Relaxed structures from a DFT study of H2O adsorbed on Mo(110), with half a layer of O in threefold hollows (2×1)

They can include metastable forms and reference structures, such as a clean host or a free molecule. Learned potentials proposed many of the starting structures, and made any amorphous part.

A slab (H2Mo64O9), relaxed in r2SCAN+rVV10 with the first 32 atoms held:
75
Lattice="10.8912 0 0 -3.6304 10.2683 0 0 0 25" pbc="T T F"
Mo 0.908 1.284 5
Mo 3.63 1.284 5
Mo 6.353 1.284 5
Mo 9.076 1.284 5
Mo 0 3.851 5
Mo 2.723 3.851 5
Mo 5.446 3.851 5
Mo 8.168 3.851 5
Mo -0.908 6.418 5
Mo 1.815 6.418 5
Mo 4.538 6.418 5
Mo 7.261 6.418 5
Mo -1.815 8.985 5
Mo 0.908 8.985 5
Mo 3.63 8.985 5
Mo 6.353 8.985 5
Mo 0 0 7.223
Mo 2.723 0 7.223
Mo 5.446 0 7.223
Mo 8.168 0 7.223
Mo -0.908 2.567 7.223
Mo 1.815 2.567 7.223
Mo 4.538 2.567 7.223
Mo 7.261 2.567 7.223
Mo -1.815 5.134 7.223
Mo 0.908 5.134 7.223
Mo 3.63 5.134 7.223
Mo 6.353 5.134 7.223
Mo -2.723 7.701 7.223
Mo 0 7.701 7.223
Mo 2.723 7.701 7.223
Mo 5.446 7.701 7.223
Mo 3.608 1.295 9.43
Mo 9.061 1.298 9.427
Mo 2.704 3.866 9.43
Mo 8.146 3.869 9.437
Mo 1.798 6.431 9.431
Mo 7.245 6.424 9.441
Mo 0.89 9.003 9.43
Mo 6.331 9.003 9.421
Mo 0.903 1.293 9.485
Mo 6.349 1.289 9.479
Mo -0.014 3.867 9.492
Mo 5.435 3.852 9.477
Mo -0.911 6.426 9.493
Mo 4.541 6.42 9.487
Mo -1.82 8.994 9.475
Mo 3.624 8.993 9.482
Mo 5.336 0.081 11.631
Mo 10.785 0.079 11.635
Mo 4.428 2.655 11.621
Mo 9.875 2.651 11.631
Mo 3.53 5.222 11.632
Mo 2.62 7.781 11.628
Mo 8.065 7.821 11.595
Mo 1.834 2.539 11.698
Mo 7.264 2.524 11.674
Mo 0.933 5.107 11.702
Mo 6.391 5.138 11.73
Mo 8.984 5.184 11.67
Mo 0.02 7.666 11.697
Mo 5.462 7.679 11.693
Mo -0.887 10.243 11.699
Mo 4.561 10.239 11.695
O 1.303 0.913 12.816
O 6.758 0.907 12.81
O 5.847 3.442 12.832
O 0.406 3.48 12.819
O -0.487 6.056 12.831
O 4.935 6.06 12.833
O -1.41 8.608 12.812
O 4.031 8.618 12.814
O 7.57 5.177 13.815
H 7.106 4.413 14.202
H 7.36 5.957 14.348

A slab (H2Mo64O9), relaxed in rev-vdW-DF2 with the first 32 atoms held:
75
Lattice="10.9054 0 0 -3.6351 10.2817 0 0 0 25.0325" pbc="T T F"
Mo 0.909 1.286 5.006
Mo 3.635 1.286 5.006
Mo 6.361 1.286 5.006
Mo 9.088 1.286 5.006
Mo 0 3.856 5.006
Mo 2.727 3.856 5.006
Mo 5.453 3.856 5.006
Mo 8.179 3.856 5.006
Mo -0.909 6.426 5.006
Mo 1.817 6.426 5.006
Mo 4.544 6.426 5.006
Mo 7.27 6.426 5.006
Mo -1.817 8.997 5.006
Mo 0.909 8.997 5.006
Mo 3.635 8.997 5.006
Mo 6.361 8.997 5.006
Mo 0 0 7.232
Mo 2.727 0 7.232
Mo 5.453 0 7.232
Mo 8.179 0 7.232
Mo -0.909 2.57 7.232
Mo 1.817 2.57 7.232
Mo 4.544 2.57 7.232
Mo 7.27 2.57 7.232
Mo -1.817 5.141 7.232
Mo 0.909 5.141 7.232
Mo 3.635 5.141 7.232
Mo 6.361 5.141 7.232
Mo -2.727 7.711 7.232
Mo 0 7.711 7.232
Mo 2.727 7.711 7.232
Mo 5.453 7.711 7.232
Mo 3.615 1.296 9.437
Mo 9.065 1.304 9.444
Mo 2.712 3.877 9.45
Mo 8.156 3.87 9.44
Mo 1.81 6.434 9.449
Mo 7.251 6.443 9.437
Mo 0.888 9.012 9.437
Mo 6.343 9.021 9.434
Mo 0.903 1.294 9.493
Mo 6.352 1.293 9.499
Mo -0.008 3.862 9.495
Mo 5.435 3.875 9.503
Mo -0.914 6.433 9.492
Mo 4.539 6.436 9.5
Mo -1.825 9.004 9.495
Mo 3.628 9.007 9.492
Mo 5.338 0.083 11.65
Mo 10.789 0.086 11.644
Mo 4.424 2.648 11.637
Mo 9.874 2.656 11.649
Mo 8.957 5.226 11.645
Mo 2.617 7.799 11.626
Mo 8.07 7.801 11.638
Mo 1.812 2.532 11.69
Mo 7.27 2.548 11.712
Mo 0.891 5.111 11.684
Mo 6.368 5.117 11.7
Mo 3.493 5.179 11.746
Mo 0.011 7.685 11.703
Mo 5.467 7.693 11.69
Mo -0.897 10.254 11.707
Mo 4.55 10.261 11.709
O 1.308 0.908 12.836
O 6.754 0.915 12.842
O 0.411 3.482 12.841
O 5.844 3.486 12.848
O -0.51 6.053 12.829
O -1.417 8.625 12.835
O 4.039 8.622 12.828
O 5.035 6.105 12.869
O 3.003 5.083 14.02
H 2.784 4.22 14.42
H 3.878 5.377 14.362

A slab (H2Mo64O9), relaxed in vdW-DF2 with the first 32 atoms held:
75
Lattice="11.1831 0 0 -3.7277 10.5435 0 0 0 25.67" pbc="T T F"
Mo 0.932 1.318 5.134
Mo 3.727 1.318 5.134
Mo 6.523 1.318 5.134
Mo 9.319 1.318 5.134
Mo 0 3.954 5.134
Mo 2.796 3.954 5.134
Mo 5.592 3.954 5.134
Mo 8.387 3.954 5.134
Mo -0.932 6.59 5.134
Mo 1.864 6.59 5.134
Mo 4.66 6.59 5.134
Mo 7.456 6.59 5.134
Mo -1.864 9.226 5.134
Mo 0.932 9.226 5.134
Mo 3.727 9.226 5.134
Mo 6.523 9.226 5.134
Mo 0 0 7.417
Mo 2.796 0 7.417
Mo 5.592 0 7.417
Mo 8.387 0 7.417
Mo -0.932 2.636 7.417
Mo 1.864 2.636 7.417
Mo 4.66 2.636 7.417
Mo 7.456 2.636 7.417
Mo -1.864 5.272 7.417
Mo 0.932 5.272 7.417
Mo 3.727 5.272 7.417
Mo 6.523 5.272 7.417
Mo -2.796 7.907 7.417
Mo 0 7.907 7.417
Mo 2.796 7.907 7.417
Mo 5.592 7.907 7.417
Mo 0.931 1.327 9.737
Mo 3.708 1.33 9.678
Mo 6.517 1.325 9.742
Mo 9.296 1.338 9.686
Mo -0.004 3.961 9.738
Mo 2.781 3.978 9.692
Mo 5.577 3.974 9.746
Mo 8.364 3.969 9.68
Mo -0.934 6.597 9.735
Mo 1.857 6.599 9.69
Mo 4.658 6.598 9.746
Mo 7.437 6.608 9.677
Mo -1.868 9.233 9.738
Mo 0.91 9.242 9.679
Mo 3.725 9.237 9.736
Mo 6.504 9.252 9.674
Mo 5.46 0.08 11.949
Mo 11.048 0.083 11.942
Mo 4.521 2.712 11.934
Mo 10.109 2.721 11.948
Mo 9.17 5.353 11.943
Mo 2.667 7.995 11.926
Mo 8.261 7.999 11.935
Mo 1.878 2.581 11.995
Mo 7.475 2.597 12.016
Mo 0.932 5.225 11.985
Mo 6.551 5.234 12.003
Mo 3.562 5.307 12.044
Mo 0.032 7.866 12.007
Mo 5.626 7.874 11.994
Mo -0.9 10.5 12.012
Mo 4.687 10.508 12.014
O 1.337 0.917 13.134
O 6.922 0.923 13.14
O 0.419 3.556 13.139
O 5.99 3.561 13.144
O -0.525 6.191 13.125
O -1.454 8.83 13.132
O 4.139 8.828 13.125
O 5.161 6.247 13.162
O 3.112 5.203 14.436
H 3.98 5.474 14.797
H 2.833 4.389 14.89

A slab (H2Mo64O9), relaxed in RPBE with the first 32 atoms held:
75
Lattice="10.9969 0 0 -3.6656 10.3679 0 0 0 25.2425" pbc="T T F"
Mo 0.917 1.297 5.048
Mo 3.665 1.297 5.048
Mo 6.415 1.297 5.048
Mo 9.164 1.297 5.048
Mo 0 3.888 5.048
Mo 2.749 3.888 5.048
Mo 5.499 3.888 5.048
Mo 8.247 3.888 5.048
Mo -0.917 6.48 5.048
Mo 1.833 6.48 5.048
Mo 4.582 6.48 5.048
Mo 7.331 6.48 5.048
Mo -1.833 9.072 5.048
Mo 0.917 9.072 5.048
Mo 3.665 9.072 5.048
Mo 6.415 9.072 5.048
Mo 0 0 7.293
Mo 2.749 0 7.293
Mo 5.499 0 7.293
Mo 8.247 0 7.293
Mo -0.917 2.592 7.293
Mo 1.833 2.592 7.293
Mo 4.582 2.592 7.293
Mo 7.331 2.592 7.293
Mo -1.833 5.184 7.293
Mo 0.917 5.184 7.293
Mo 3.665 5.184 7.293
Mo 6.415 5.184 7.293
Mo -2.749 7.776 7.293
Mo 0 7.776 7.293
Mo 2.749 7.776 7.293
Mo 5.499 7.776 7.293
Mo 3.646 1.308 9.519
Mo 9.141 1.314 9.523
Mo 2.734 3.911 9.534
Mo 8.225 3.902 9.519
Mo 1.825 6.488 9.532
Mo 7.312 6.497 9.517
Mo 0.895 9.088 9.518
Mo 6.396 9.096 9.514
Mo 0.912 1.305 9.573
Mo 6.406 1.304 9.579
Mo -0.007 3.895 9.575
Mo 5.483 3.907 9.583
Mo -0.921 6.487 9.572
Mo 4.577 6.489 9.585
Mo -1.839 9.079 9.575
Mo 3.659 9.082 9.573
Mo 5.385 0.084 11.742
Mo 10.882 0.088 11.735
Mo 4.463 2.675 11.729
Mo 9.959 2.676 11.738
Mo 9.036 5.27 11.735
Mo 2.641 7.868 11.72
Mo 8.142 7.867 11.729
Mo 1.828 2.549 11.791
Mo 7.333 2.562 11.808
Mo 0.902 5.148 11.788
Mo 3.527 5.226 11.843
Mo 6.425 5.156 11.796
Mo 0.012 7.744 11.801
Mo 5.515 7.752 11.789
Mo -0.903 10.334 11.805
Mo 4.589 10.341 11.806
O 1.323 0.908 12.943
O 6.815 0.915 12.948
O 0.412 3.5 12.945
O -0.511 6.096 12.935
O -1.424 8.691 12.941
O 4.079 8.69 12.935
O 5.904 3.509 12.952
O 5.083 6.15 12.972
O 3.016 5.131 14.251
H 2.85 4.249 14.626
H 3.896 5.416 14.567
